Relaxed structures from a DFT study of interstitial H at the coincidence interface of B20 CoSi(001) with Ru(0001)

They can include metastable forms and reference structures, such as a clean host or a free molecule. Learned potentials proposed many of the starting structures, and made any amorphous part.

A periodic cell (Co60HRu60Si60), relaxed in r2SCAN with the first 35 atoms held:
181
Lattice="8.7644 4.3822 0 -4.3822 8.7644 0 -0.4454 -0.5317 22.0139" pbc="T T T"
Ru 6.152 5.039 18.235
Ru -1.704 7.624 18.247
Ru 2.967 8.652 18.239
Ru 4.85 10.353 18.237
Ru 2.068 1.656 18.336
Ru 1.381 4.234 18.259
Ru 0.808 6.862 18.334
Ru 5.459 7.745 18.303
Ru 2.334 11.246 18.254
Ru 4.05 3.344 18.369
Ru -1.215 5.095 18.37
Ru 0.221 9.456 18.442
Ru -0.606 2.473 18.492
Ru -0.081 -0.174 18.567
Ru 3.491 5.972 18.563
Si 1.518 5.778 20.31
Si -2.846 5.906 20.283
Si 5.727 5.969 20.322
Co 2.265 7.986 20.345
Si 1.44 10.272 20.301
Co 2.367 3.61 20.377
Co -2.054 3.701 20.404
Co 6.685 3.731 20.366
Co -2.191 8.228 20.38
Si 1.256 1.531 20.461
Si 0.102 3.701 20.8
Si 4.454 8.05 20.829
Si 0.047 8.065 20.764
Si 4.497 3.641 21.019
Co -0.761 5.935 21.112
Si -4.341 8.024 21.062
Co 3.595 10.253 21.07
Co -0.853 1.538 21.203
Co 3.602 5.895 21.247
Co -0.76 10.262 21.161
Co 1.81 5.434 0.418
Co -2.582 5.492 0.399
Co 1.814 9.829 0.395
Co 1.79 1.104 0.497
Si 2.701 3.305 0.51
Co 6.187 5.483 0.451
Si -1.687 7.72 0.459
Si 2.671 7.686 0.492
Si 7.053 7.733 0.502
Si 2.697 12.078 0.468
Si -0.329 5.509 1.235
Si 4.054 9.883 1.234
Si -0.35 1.14 1.293
Co 4.948 3.252 1.344
Si 4.061 5.503 1.309
Co -3.843 7.643 1.332
Co 0.548 7.64 1.343
Si -0.315 9.872 1.258
Co 0.553 3.274 1.372
Co 4.938 7.658 1.371
Co -1.65 4.209 2.621
Co 2.737 4.191 2.631
Co 7.115 4.185 2.614
Si -2.52 6.336 2.65
Co -1.644 8.569 2.616
Co 2.732 8.575 2.607
Si 1.862 1.954 2.688
Si 1.855 6.324 2.665
Si 6.241 6.336 2.681
Si 1.866 10.704 2.656
Co -0.387 2.001 3.541
Co 4.007 1.995 3.532
Si 0.487 4.144 3.489
Si 4.879 4.132 3.486
Co -0.384 6.377 3.528
Co 3.996 6.375 3.542
Si -3.889 8.522 3.472
Si 0.494 8.518 3.474
Si 4.867 8.527 3.485
Co 4 10.763 3.521
Co 1.808 1.076 4.806
Co -2.578 5.463 4.803
Co 1.811 5.456 4.814
Co 6.19 5.458 4.809
Si -1.697 7.7 4.85
Co 1.813 9.841 4.801
Si -1.706 3.317 4.861
Si 2.687 3.315 4.871
Si 2.682 7.696 4.853
Si 2.683 12.082 4.858
Si -0.328 1.129 5.674
Co 0.546 3.264 5.729
Co 4.923 3.266 5.729
Si -0.335 5.508 5.669
Si 4.053 5.495 5.681
Co 0.551 7.638 5.713
Co 4.923 7.636 5.729
Co -3.841 7.656 5.713
Si -0.321 9.889 5.667
Si 4.051 9.899 5.669
Co -1.651 4.184 6.987
Co 2.755 4.178 7.017
Co 7.13 4.199 6.985
Si -2.528 6.355 7.05
Co -1.631 8.583 6.969
Co 2.746 8.573 6.981
Si 1.873 1.943 7.077
Si 1.866 6.326 7.085
Si 6.247 6.306 7.088
Si 1.87 10.729 7.054
Si 0.503 4.159 7.839
Si -3.88 8.533 7.849
Si 0.5 8.5 7.84
Si 4.857 8.515 7.844
Co -0.362 1.982 7.914
Co 3.995 1.961 7.924
Si 4.903 4.104 7.901
Co 4.017 6.344 7.908
Co -0.403 6.381 7.885
Co 3.976 10.787 7.903
Co -2.612 5.438 9.117
Co 1.867 9.804 9.134
Co 1.919 1.003 9.225
Co 1.86 5.404 9.21
Si -1.716 3.265 9.281
Co 6.27 5.372 9.276
Si 2.773 7.708 9.328
Si 2.671 3.234 9.455
Si -1.606 7.642 9.577
Si 2.719 12.013 9.652
Si -0.538 5.411 9.944
Co 0.646 7.53 9.946
Co -3.773 7.628 9.925
Si -0.178 1.078 10.041
Co 4.869 3.139 10.016
Co 0.454 3.348 9.986
Si 4.126 5.464 10.013
Co 4.949 7.634 10.013
Si -0.212 9.682 10.043
Si 4.03 9.878 10.064
H 1.904 5.615 11
Ru -1.711 3.597 11.805
Ru 3.029 4.39 11.78
Ru -2.293 6.264 11.839
Ru 2.401 7.167 11.94
Ru 1.843 9.741 11.89
Ru 0.398 5.341 12.027
Ru -2.888 8.852 11.982
Ru 3.832 11.511 12.037
Ru 3.494 1.867 12.062
Ru 0.962 2.644 12.14
Ru 5.669 3.65 12.143
Ru 7.573 5.363 12.104
Ru 5.093 6.227 12.107
Ru -0.268 8.014 12.088
Ru 4.463 8.83 12.131
Ru -0.018 -0.159 14.127
Ru -0.631 2.474 14.112
Ru 4.045 3.357 14.123
Ru 1.47 4.187 14.148
Ru -1.218 5.064 14.059
Ru 3.45 5.953 14.11
Ru 0.856 6.842 14.112
Ru -1.819 7.692 14.096
Ru 2.862 8.568 14.083
Ru 0.258 9.493 14.088
Ru 4.942 10.372 14.111
Ru 2.303 11.191 14.122
Ru 2.038 1.549 14.218
Ru 5.573 7.695 14.177
Ru 6.108 5.094 14.263
Ru 3.61 1.858 16.245
Ru 5.595 3.572 16.222
Ru 0.323 5.379 16.2
Ru -2.258 6.206 16.198
Ru -0.223 8.007 16.18
Ru 4.447 8.868 16.165
Ru 1.802 9.715 16.213
Ru 3.854 11.544 16.194
Ru -1.025 1 16.279
Ru 0.909 2.726 16.266
Ru -1.671 3.605 16.266
Ru 3.004 4.506 16.271
Ru 4.978 6.252 16.259
Ru 2.407 7.102 16.262
Ru -2.851 8.828 16.274

A periodic cell (Co60HRu60Si60), relaxed in r2SCAN with the first 35 atoms held:
181
Lattice="8.7644 4.3822 0 -4.3822 8.7644 0 -0.4454 -0.5317 22.0139" pbc="T T T"
Ru 6.152 5.039 18.235
Ru -1.704 7.624 18.247
Ru 2.967 8.652 18.239
Ru 4.85 10.353 18.237
Ru 2.068 1.656 18.336
Ru 1.381 4.234 18.259
Ru 0.808 6.862 18.334
Ru 5.459 7.745 18.303
Ru 2.334 11.246 18.254
Ru 4.05 3.344 18.369
Ru -1.215 5.095 18.37
Ru 0.221 9.456 18.442
Ru -0.606 2.473 18.492
Ru -0.081 -0.174 18.567
Ru 3.491 5.972 18.563
Si 1.518 5.778 20.31
Si -2.846 5.906 20.283
Si 5.727 5.969 20.322
Co 2.265 7.986 20.345
Si 1.44 10.272 20.301
Co 2.367 3.61 20.377
Co -2.054 3.701 20.404
Co 6.685 3.731 20.366
Co -2.191 8.228 20.38
Si 1.256 1.531 20.461
Si 0.102 3.701 20.8
Si 4.454 8.05 20.829
Si 0.047 8.065 20.764
Si 4.497 3.641 21.019
Co -0.761 5.935 21.112
Si -4.341 8.024 21.062
Co 3.595 10.253 21.07
Co -0.853 1.538 21.203
Co 3.602 5.895 21.247
Co -0.76 10.262 21.161
Co 1.806 5.435 0.418
Co -2.587 5.491 0.399
Co 1.809 9.829 0.395
Co 1.785 1.104 0.497
Si 2.696 3.304 0.509
Co 6.183 5.483 0.451
Si -1.692 7.72 0.459
Si 2.665 7.686 0.49
Si 7.048 7.732 0.501
Si 2.693 12.077 0.468
Si -0.335 5.509 1.234
Si 4.048 9.883 1.234
Si -0.356 1.14 1.293
Co 4.942 3.253 1.342
Si 4.056 5.503 1.308
Co -3.849 7.644 1.331
Co 0.541 7.64 1.341
Si -0.321 9.872 1.258
Co 0.546 3.275 1.37
Co 4.932 7.658 1.369
Co -1.66 4.209 2.619
Co 2.727 4.191 2.629
Co 7.106 4.185 2.613
Si -2.53 6.336 2.649
Co -1.655 8.57 2.615
Co 2.722 8.576 2.606
Si 1.852 1.954 2.687
Si 1.846 6.325 2.664
Si 6.232 6.335 2.68
Si 1.856 10.704 2.655
Co -0.399 2.001 3.541
Co 3.996 1.996 3.53
Si 0.476 4.144 3.486
Si 4.869 4.132 3.485
Co -0.395 6.377 3.526
Co 3.986 6.376 3.539
Si -3.9 8.522 3.471
Si 0.483 8.519 3.472
Si 4.856 8.527 3.482
Co 3.989 10.765 3.521
Co 1.793 1.077 4.805
Co -2.592 5.463 4.802
Co 1.796 5.457 4.811
Co 6.177 5.457 4.809
Si -1.712 7.699 4.847
Si 2.669 7.697 4.849
Co 1.799 9.843 4.8
Si -1.72 3.317 4.86
Si 2.673 3.315 4.867
Si 2.669 12.083 4.859
Si -0.345 1.129 5.676
Co 0.529 3.266 5.726
Co 4.907 3.269 5.73
Si -0.352 5.507 5.666
Si 4.039 5.496 5.676
Co 0.536 7.638 5.71
Co 4.91 7.638 5.725
Co -3.857 7.656 5.713
Si -0.337 9.891 5.665
Si 4.036 9.899 5.667
Co -1.671 4.183 6.988
Co 2.739 4.179 7.009
Co 7.108 4.2 6.992
Co -1.65 8.584 6.964
Co 2.728 8.575 6.975
Si 1.853 1.947 7.071
Si 1.846 6.32 7.078
Si 6.227 6.306 7.093
Si -2.548 6.352 7.051
Si 1.85 10.731 7.053
Si 0.483 4.16 7.838
Si -3.901 8.533 7.846
Si 0.477 8.501 7.83
Si 4.842 8.518 7.843
Co -0.385 1.987 7.916
Co 3.972 1.972 7.919
Si 4.877 4.109 7.909
Co 4.005 6.342 7.895
Co -0.428 6.375 7.876
Co 3.957 10.786 7.903
Co -2.627 5.438 9.127
Co 1.836 9.807 9.129
Co 1.888 1.005 9.208
Co 1.836 5.409 9.198
Si -1.738 3.267 9.289
Co 6.221 5.381 9.295
Si 2.747 7.687 9.279
Si 2.651 3.25 9.469
Si -1.638 7.637 9.563
Si 2.691 12.023 9.623
Co 0.617 7.507 9.913
Co -3.804 7.634 9.929
Si -0.202 1.087 10.037
Co 4.843 3.146 10.027
Co 0.448 3.35 9.984
Si -0.537 5.412 9.96
Si 4.041 5.495 10.034
Co 4.913 7.646 10.015
Si -0.266 9.694 10.016
Si 3.991 9.875 10.062
H 1.312 8.193 11.263
Ru -1.689 3.598 11.806
Ru 2.987 4.403 11.809
Ru -2.304 6.264 11.847
Ru 2.508 7.064 11.891
Ru 1.858 9.806 11.932
Ru 0.472 5.343 12.009
Ru -2.864 8.859 11.975
Ru 3.842 11.511 12.045
Ru 3.515 1.873 12.066
Ru 0.962 2.655 12.146
Ru 5.681 3.643 12.148
Ru 7.58 5.366 12.107
Ru 5.102 6.226 12.104
Ru -0.323 8.028 12.088
Ru 4.483 8.843 12.131
Ru -1.199 5.068 14.044
Ru -0.009 -0.154 14.13
Ru -0.628 2.474 14.114
Ru 4.052 3.355 14.13
Ru 1.472 4.192 14.147
Ru 3.462 5.946 14.111
Ru 0.869 6.837 14.104
Ru -1.825 7.691 14.105
Ru 2.871 8.558 14.068
Ru 0.257 9.495 14.098
Ru 4.946 10.374 14.114
Ru 2.313 11.197 14.139
Ru 2.046 1.551 14.215
Ru 5.578 7.699 14.174
Ru 6.114 5.097 14.262
Ru 3.614 1.858 16.247
Ru 5.599 3.573 16.224
Ru 0.328 5.38 16.197
Ru -2.253 6.203 16.198
Ru -0.219 8.004 16.181
Ru 4.447 8.867 16.162
Ru 1.807 9.712 16.214
Ru 3.86 11.547 16.199
Ru -1.023 1 16.28
Ru 0.911 2.726 16.267
Ru -1.667 3.608 16.265
Ru 3.007 4.507 16.273
Ru 4.982 6.253 16.259
Ru 2.413 7.098 16.261
Ru -2.848 8.831 16.274

A periodic cell (Co60HRu60Si60), relaxed in r2SCAN with the first 35 atoms held:
181
Lattice="8.7644 4.3822 0 -4.3822 8.7644 0 -0.4454 -0.5317 22.0139" pbc="T T T"
Ru 6.152 5.039 18.235
Ru -1.704 7.624 18.247
Ru 2.967 8.652 18.239
Ru 4.85 10.353 18.237
Ru 2.068 1.656 18.336
Ru 1.381 4.234 18.259
Ru 0.808 6.862 18.334
Ru 5.459 7.745 18.303
Ru 2.334 11.246 18.254
Ru 4.05 3.344 18.369
Ru -1.215 5.095 18.37
Ru 0.221 9.456 18.442
Ru -0.606 2.473 18.492
Ru -0.081 -0.174 18.567
Ru 3.491 5.972 18.563
Si 1.518 5.778 20.31
Si -2.846 5.906 20.283
Si 5.727 5.969 20.322
Co 2.265 7.986 20.345
Si 1.44 10.272 20.301
Co 2.367 3.61 20.377
Co -2.054 3.701 20.404
Co 6.685 3.731 20.366
Co -2.191 8.228 20.38
Si 1.256 1.531 20.461
Si 0.102 3.701 20.8
Si 4.454 8.05 20.829
Si 0.047 8.065 20.764
Si 4.497 3.641 21.019
Co -0.761 5.935 21.112
Si -4.341 8.024 21.062
Co 3.595 10.253 21.07
Co -0.853 1.538 21.203
Co 3.602 5.895 21.247
Co -0.76 10.262 21.161
Co 1.812 5.438 0.417
Co -2.581 5.495 0.398
Co 6.188 5.486 0.45
Co 1.815 9.833 0.393
Co 1.791 1.107 0.495
Si 2.703 3.308 0.509
Si -1.686 7.724 0.457
Si 2.673 7.69 0.49
Si 7.055 7.736 0.5
Si 2.699 12.082 0.467
Si -0.326 5.515 1.233
Si 4.057 9.888 1.232
Si -0.348 1.146 1.291
Co 4.949 3.259 1.342
Si 4.064 5.509 1.307
Co -3.841 7.65 1.33
Co 0.55 7.646 1.339
Si -0.313 9.879 1.256
Co 0.554 3.281 1.369
Co 4.94 7.664 1.367
Co -1.646 4.216 2.616
Co 2.738 4.199 2.628
Co 7.117 4.193 2.611
Si -2.515 6.344 2.645
Co -1.642 8.578 2.612
Co 2.735 8.582 2.603
Si 1.865 1.963 2.684
Si 1.858 6.333 2.662
Si 6.244 6.343 2.678
Si 1.868 10.712 2.65
Co -0.384 2.012 3.538
Co 4.009 2.007 3.527
Si 4.882 4.143 3.483
Si 0.491 4.154 3.485
Co -0.38 6.387 3.523
Co 4 6.385 3.536
Si -3.885 8.533 3.468
Si 0.496 8.528 3.468
Si 4.872 8.537 3.478
Co 4.003 10.774 3.514
Co 1.812 1.092 4.801
Co -2.568 5.474 4.794
Co 1.813 5.469 4.811
Co 6.196 5.47 4.809
Si -1.692 7.714 4.842
Si 2.685 7.707 4.846
Co 1.816 9.853 4.792
Si -1.699 3.33 4.857
Si 2.69 3.328 4.867
Si 2.688 12.095 4.851
Si -0.322 1.145 5.672
Co 0.55 3.28 5.728
Co 4.925 3.284 5.727
Si -0.329 5.525 5.667
Si 4.054 5.513 5.676
Co -3.834 7.673 5.7
Co 0.554 7.653 5.709
Co 4.928 7.651 5.719
Si -0.32 9.905 5.66
Si 4.06 9.906 5.65
Co -1.641 4.202 6.984
Co 2.754 4.196 7.011
Co 7.124 4.215 6.988
Si -2.513 6.37 7.037
Co -1.627 8.602 6.958
Co 2.754 8.583 6.968
Si 1.864 10.728 7.027
Si 1.877 1.962 7.08
Si 1.867 6.345 7.087
Si 6.25 6.336 7.08
Si 0.508 4.18 7.84
Si 0.5 8.515 7.837
Si 4.868 8.532 7.841
Si -3.857 8.556 7.83
Co -0.355 2.005 7.912
Co 3.997 1.981 7.922
Si 4.881 4.138 7.893
Co -0.401 6.406 7.886
Co 4.016 6.374 7.903
Co 4 10.777 7.856
Co -2.589 5.462 9.113
Co 1.874 9.819 9.11
Co 1.915 1.019 9.236
Co 1.853 5.431 9.209
Si -1.697 3.3 9.281
Co 6.239 5.433 9.259
Si 2.72 12.098 9.265
Si 2.775 7.718 9.357
Si 2.687 3.26 9.465
Si -1.625 7.657 9.635
Co -3.825 7.649 9.913
Co 0.647 7.552 9.948
Si -0.2 1.103 10.045
Co 4.904 3.175 10.002
Co 0.477 3.375 9.991
Si -0.506 5.444 9.96
Si 4.069 5.516 10.029
Co 4.965 7.666 10.01
Si -0.204 9.705 10.031
Si 4.032 9.904 10.045
H 2.265 11.322 11.321
Ru -1.701 3.59 11.812
Ru 2.985 4.393 11.767
Ru -2.313 6.254 11.841
Ru 2.397 7.101 11.921
Ru 1.811 9.666 11.898
Ru 0.464 5.335 12.022
Ru -2.9 8.846 11.975
Ru 3.494 1.866 12.056
Ru 0.95 2.64 12.145
Ru 7.572 5.354 12.117
Ru 5.096 6.225 12.098
Ru -0.275 7.995 12.09
Ru 4.454 8.829 12.123
Ru 3.893 11.49 12.071
Ru 5.592 3.678 12.182
Ru -1.208 5.059 14.046
Ru -0.019 -0.161 14.138
Ru -0.635 2.467 14.117
Ru 4.024 3.345 14.142
Ru 3.45 5.943 14.107
Ru 0.856 6.832 14.109
Ru -1.824 7.687 14.098
Ru 2.863 8.55 14.074
Ru 0.248 9.485 14.087
Ru 4.942 10.359 14.119
Ru 2.304 11.181 14.133
Ru 2.035 1.543 14.217
Ru 1.467 4.181 14.15
Ru 5.568 7.697 14.171
Ru 6.104 5.098 14.273
Ru 5.592 3.568 16.225
Ru 0.323 5.375 16.199
Ru -2.255 6.202 16.198
Ru -0.225 8.002 16.18
Ru 4.445 8.863 16.168
Ru 1.799 9.706 16.21
Ru 3.853 11.541 16.199
Ru -1.025 0.997 16.285
Ru 3.607 1.851 16.251
Ru 0.907 2.723 16.268
Ru -1.673 3.604 16.265
Ru 3.001 4.505 16.272
Ru 4.975 6.253 16.261
Ru 2.406 7.097 16.26
Ru -2.852 8.825 16.277

A periodic cell (Co60HRu60Si60), relaxed in r2SCAN with the first 35 atoms held:
181
Lattice="8.7644 4.3822 0 -4.3822 8.7644 0 -0.4454 -0.5317 22.0139" pbc="T T T"
Ru 6.152 5.039 18.235
Ru -1.704 7.624 18.247
Ru 2.967 8.652 18.239
Ru 4.85 10.353 18.237
Ru 2.068 1.656 18.336
Ru 1.381 4.234 18.259
Ru 0.808 6.862 18.334
Ru 5.459 7.745 18.303
Ru 2.334 11.246 18.254
Ru 4.05 3.344 18.369
Ru -1.215 5.095 18.37
Ru 0.221 9.456 18.442
Ru -0.606 2.473 18.492
Ru -0.081 -0.174 18.567
Ru 3.491 5.972 18.563
Si 1.518 5.778 20.31
Si -2.846 5.906 20.283
Si 5.727 5.969 20.322
Co 2.265 7.986 20.345
Si 1.44 10.272 20.301
Co 2.367 3.61 20.377
Co -2.054 3.701 20.404
Co 6.685 3.731 20.366
Co -2.191 8.228 20.38
Si 1.256 1.531 20.461
Si 0.102 3.701 20.8
Si 4.454 8.05 20.829
Si 0.047 8.065 20.764
Si 4.497 3.641 21.019
Co -0.761 5.935 21.112
Si -4.341 8.024 21.062
Co 3.595 10.253 21.07
Co -0.853 1.538 21.203
Co 3.602 5.895 21.247
Co -0.76 10.262 21.161
Co 1.809 5.438 0.418
Co -2.583 5.495 0.399
Co 1.813 9.833 0.394
Co 1.788 1.107 0.496
Si 2.7 3.308 0.509
Co 6.186 5.486 0.45
Si -1.688 7.724 0.458
Si 2.67 7.69 0.491
Si 7.053 7.736 0.501
Si 2.696 12.081 0.468
Si -0.329 5.515 1.234
Si 4.053 9.889 1.233
Si -0.351 1.146 1.292
Co 4.947 3.259 1.343
Si 4.061 5.509 1.308
Co -3.845 7.65 1.331
Co 0.546 7.647 1.34
Si -0.316 9.878 1.258
Co 0.551 3.28 1.37
Co 4.937 7.664 1.368
Co -1.652 4.217 2.617
Co 2.734 4.199 2.628
Co 7.112 4.192 2.612
Si -2.522 6.344 2.647
Co -1.647 8.578 2.614
Co 2.729 8.584 2.604
Si 1.86 1.962 2.686
Si 1.853 6.333 2.662
Si 6.239 6.343 2.678
Si 1.864 10.712 2.654
Co -0.39 2.011 3.538
Co 4.004 2.006 3.529
Si 4.877 4.142 3.484
Si 0.485 4.154 3.485
Co -0.387 6.388 3.524
Co 3.994 6.386 3.538
Si -3.891 8.532 3.47
Si 0.491 8.529 3.471
Si 4.864 8.538 3.481
Co 3.997 10.775 3.518
Co 1.804 1.088 4.804
Co -2.582 5.477 4.799
Co 1.807 5.469 4.81
Co 6.187 5.47 4.808
Si -1.701 7.714 4.846
Si 2.679 7.71 4.849
Co 1.808 9.855 4.799
Si -1.709 3.329 4.856
Si 2.684 3.327 4.868
Si 2.679 12.095 4.858
Si -0.333 1.143 5.672
Co 0.543 3.279 5.726
Co 4.918 3.282 5.73
Si -0.337 5.524 5.663
Si 4.05 5.511 5.676
Co -3.846 7.673 5.711
Co 0.546 7.655 5.709
Co 4.921 7.652 5.723
Si -0.325 9.905 5.666
Si 4.046 9.915 5.664
Co -1.653 4.204 6.977
Co 2.752 4.196 7.01
Co 7.123 4.216 6.989
Si -2.529 6.373 7.042
Co -1.636 8.6 6.966
Co 2.74 8.591 6.973
Si 1.869 1.96 7.076
Si 1.861 6.343 7.077
Si 6.239 6.321 7.087
Si 1.863 10.747 7.052
Si 0.499 4.18 7.832
Si 0.495 8.517 7.837
Si 4.854 8.546 7.828
Si -3.883 8.553 7.849
Co -0.364 1.999 7.908
Co 3.988 1.981 7.923
Si 4.892 4.123 7.906
Co -0.406 6.402 7.878
Co 4.009 6.362 7.894
Co 3.971 10.808 7.897
Co -2.599 5.468 9.111
Co 1.858 9.823 9.129
Co 1.914 1.022 9.228
Si -1.701 3.303 9.25
Co 1.841 5.434 9.195
Co 6.244 5.396 9.28
Si 2.749 7.711 9.33
Si 2.667 3.269 9.458
Si -1.617 7.658 9.575
Si 2.707 12.039 9.64
Co 4.93 7.647 9.944
Co -3.788 7.652 9.929
Si -0.187 1.117 10.04
Co 4.856 3.157 10.022
Co 0.468 3.377 9.978
Si -0.516 5.443 9.96
Si 4.053 5.5 10.019
Co 0.635 7.541 9.951
Si -0.217 9.694 10.037
Si 4.022 9.891 10.039
H 5.537 7.735 11.423
Ru -1.545 3.583 11.835
Ru 2.986 4.407 11.794
Ru -2.292 6.268 11.845
Ru 2.404 7.114 11.92
Ru 1.837 9.725 11.89
Ru 0.47 5.343 12.023
Ru -2.87 8.845 11.983
Ru 3.837 11.502 12.039
Ru 3.5 1.868 12.058
Ru 0.961 2.642 12.148
Ru 5.673 3.634 12.149
Ru 7.581 5.349 12.109
Ru 5.069 6.156 12.11
Ru -0.264 8.007 12.091
Ru 4.392 8.893 12.132
Ru -1.206 5.062 14.046
Ru -0.012 -0.166 14.131
Ru -0.625 2.463 14.122
Ru 4.047 3.349 14.127
Ru 3.446 5.944 14.107
Ru 0.861 6.834 14.109
Ru -1.815 7.687 14.099
Ru 2.848 8.556 14.084
Ru 0.255 9.489 14.089
Ru 4.942 10.371 14.113
Ru 2.308 11.181 14.13
Ru 2.04 1.544 14.216
Ru 1.471 4.181 14.156
Ru 5.572 7.691 14.17
Ru 6.113 5.083 14.266
Ru 3.61 1.855 16.247
Ru 5.596 3.568 16.223
Ru 0.324 5.376 16.199
Ru -2.253 6.201 16.199
Ru -0.222 8.003 16.181
Ru 4.448 8.866 16.163
Ru 1.801 9.709 16.212
Ru 3.858 11.542 16.197
Ru -1.023 0.994 16.283
Ru 0.91 2.721 16.268
Ru -1.67 3.603 16.265
Ru 3.006 4.504 16.271
Ru 4.979 6.25 16.256
Ru 2.408 7.096 16.265
Ru -2.849 8.825 16.277

A periodic cell (Co60HRu60Si60), relaxed in r2SCAN with the first 35 atoms held:
181
Lattice="8.7644 4.3822 0 -4.3822 8.7644 0 -0.4454 -0.5317 22.0139" pbc="T T T"
Ru 6.152 5.039 18.235
Ru -1.704 7.624 18.247
Ru 2.967 8.652 18.239
Ru 4.85 10.353 18.237
Ru 2.068 1.656 18.336
Ru 1.381 4.234 18.259
Ru 0.808 6.862 18.334
Ru 5.459 7.745 18.303
Ru 2.334 11.246 18.254
Ru 4.05 3.344 18.369
Ru -1.215 5.095 18.37
Ru 0.221 9.456 18.442
Ru -0.606 2.473 18.492
Ru -0.081 -0.174 18.567
Ru 3.491 5.972 18.563
Si 1.518 5.778 20.31
Si -2.846 5.906 20.283
Si 5.727 5.969 20.322
Co 2.265 7.986 20.345
Si 1.44 10.272 20.301
Co 2.367 3.61 20.377
Co -2.054 3.701 20.404
Co 6.685 3.731 20.366
Co -2.191 8.228 20.38
Si 1.256 1.531 20.461
Si 0.102 3.701 20.8
Si 4.454 8.05 20.829
Si 0.047 8.065 20.764
Si 4.497 3.641 21.019
Co -0.761 5.935 21.112
Si -4.341 8.024 21.062
Co 3.595 10.253 21.07
Co -0.853 1.538 21.203
Co 3.602 5.895 21.247
Co -0.76 10.262 21.161
Co 1.807 5.44 0.417
Co -2.585 5.497 0.398
Co 6.184 5.488 0.449
Co 1.811 9.835 0.393
Co 1.787 1.109 0.495
Si 2.699 3.31 0.508
Si -1.689 7.726 0.457
Si 2.669 7.691 0.489
Si 7.051 7.738 0.499
Si 2.695 12.083 0.466
Si -0.331 5.519 1.233
Si 4.051 9.892 1.232
Si -0.352 1.149 1.29
Co 4.944 3.263 1.34
Si 4.058 5.513 1.307
Co -3.846 7.654 1.328
Co 0.544 7.651 1.338
Si -0.318 9.882 1.256
Co 0.549 3.286 1.367
Co 4.934 7.669 1.365
Co -1.656 4.222 2.614
Co 2.729 4.205 2.625
Co 7.108 4.198 2.606
Si -2.524 6.349 2.645
Co -1.649 8.583 2.611
Co 2.725 8.588 2.603
Si 1.86 10.715 2.65
Si 1.858 1.969 2.681
Si 1.849 6.339 2.661
Si 6.236 6.351 2.673
Co -0.393 2.021 3.532
Co 4.001 2.015 3.528
Si 4.871 4.15 3.479
Si 0.48 4.163 3.482
Co -0.39 6.395 3.522
Co 3.988 6.395 3.535
Si -3.894 8.538 3.465
Si 0.488 8.536 3.47
Si 4.86 8.545 3.478
Co 3.996 10.777 3.512
Co 1.803 1.099 4.797
Co -2.585 5.482 4.797
Co 1.798 5.48 4.809
Co 6.175 5.482 4.796
Si -1.705 7.72 4.842
Si 2.672 7.72 4.849
Co 1.803 9.864 4.798
Si 2.67 12.096 4.831
Si -1.716 3.338 4.854
Si 2.676 3.337 4.862
Si -0.326 1.161 5.658
Co 0.534 3.292 5.723
Co 4.914 3.295 5.729
Si -0.346 5.535 5.667
Si 4.039 5.521 5.674
Co -3.846 7.679 5.699
Co 0.541 7.665 5.71
Co 4.906 7.666 5.719
Si -0.327 9.916 5.665
Si 4.043 9.924 5.667
Co 7.117 4.255 6.924
Co -1.663 4.209 6.982
Co 2.721 4.207 7.001
Si -2.538 6.377 7.044
Co -1.64 8.607 6.955
Co 2.732 8.603 6.98
Si 1.855 1.962 7.065
Si 1.849 6.359 7.082
Si 6.221 6.351 7.073
Si 1.864 10.763 7.059
Si 0.482 4.192 7.835
Si -3.884 8.54 7.839
Si 0.489 8.533 7.839
Si 4.847 8.545 7.842
Co -0.379 2.013 7.915
Co 3.976 1.987 7.918
Si 4.831 4.136 7.897
Co -0.419 6.417 7.883
Co 4 6.377 7.898
Co 3.977 10.795 7.886
H 7.064 4.259 8.504
Co -2.604 5.463 9.119
Co 1.866 9.843 9.142
Co 1.902 1.016 9.208
Co 1.825 5.454 9.197
Si -1.711 3.296 9.282
Co 6.238 5.352 9.276
Si 2.759 7.727 9.349
Si 2.628 3.288 9.413
Si -1.633 7.66 9.614
Co 0.634 7.564 9.944
Co -3.813 7.655 9.935
Co 4.775 3.18 10.02
Co 0.461 3.391 9.989
Si -0.518 5.456 9.963
Si 4.029 5.519 10.031
Co 4.958 7.642 10.005
Si -0.236 9.704 10.031
Si 4.042 9.88 10.049
Si -0.159 1.146 10.062
Si 2.627 11.944 10.084
Ru -1.699 3.582 11.806
Ru 2.993 4.397 11.804
Ru -2.297 6.254 11.845
Ru 2.399 7.111 11.91
Ru 1.842 9.721 11.882
Ru 0.466 5.334 12.023
Ru -2.873 8.851 11.978
Ru 3.507 1.869 12.071
Ru 0.956 2.642 12.144
Ru 7.577 5.337 12.098
Ru 5.097 6.215 12.099
Ru -0.261 8.003 12.091
Ru 4.469 8.823 12.124
Ru 3.886 11.475 12.095
Ru 5.633 3.639 12.177
Ru -1.204 5.055 14.047
Ru -0.009 -0.162 14.138
Ru -0.632 2.46 14.113
Ru 3.452 5.941 14.1
Ru 0.861 6.832 14.106
Ru -1.816 7.684 14.098
Ru 2.865 8.554 14.066
Ru 0.261 9.486 14.09
Ru 4.959 10.344 14.134
Ru 2.308 11.174 14.137
Ru 2.036 1.541 14.22
Ru 4.032 3.343 14.153
Ru 1.469 4.18 14.152
Ru 5.574 7.685 14.173
Ru 6.11 5.088 14.264
Ru 5.595 3.568 16.226
Ru 0.326 5.374 16.198
Ru -2.248 6.2 16.201
Ru -0.22 8.001 16.179
Ru 4.447 8.857 16.17
Ru 1.804 9.704 16.213
Ru 3.859 11.539 16.2
Ru 3.61 1.85 16.252
Ru 0.908 2.721 16.269
Ru -1.67 3.601 16.265
Ru 3.003 4.506 16.273
Ru 7.74 5.377 16.283
Ru 4.979 6.248 16.26
Ru 2.409 7.097 16.257
Ru -2.847 8.824 16.278
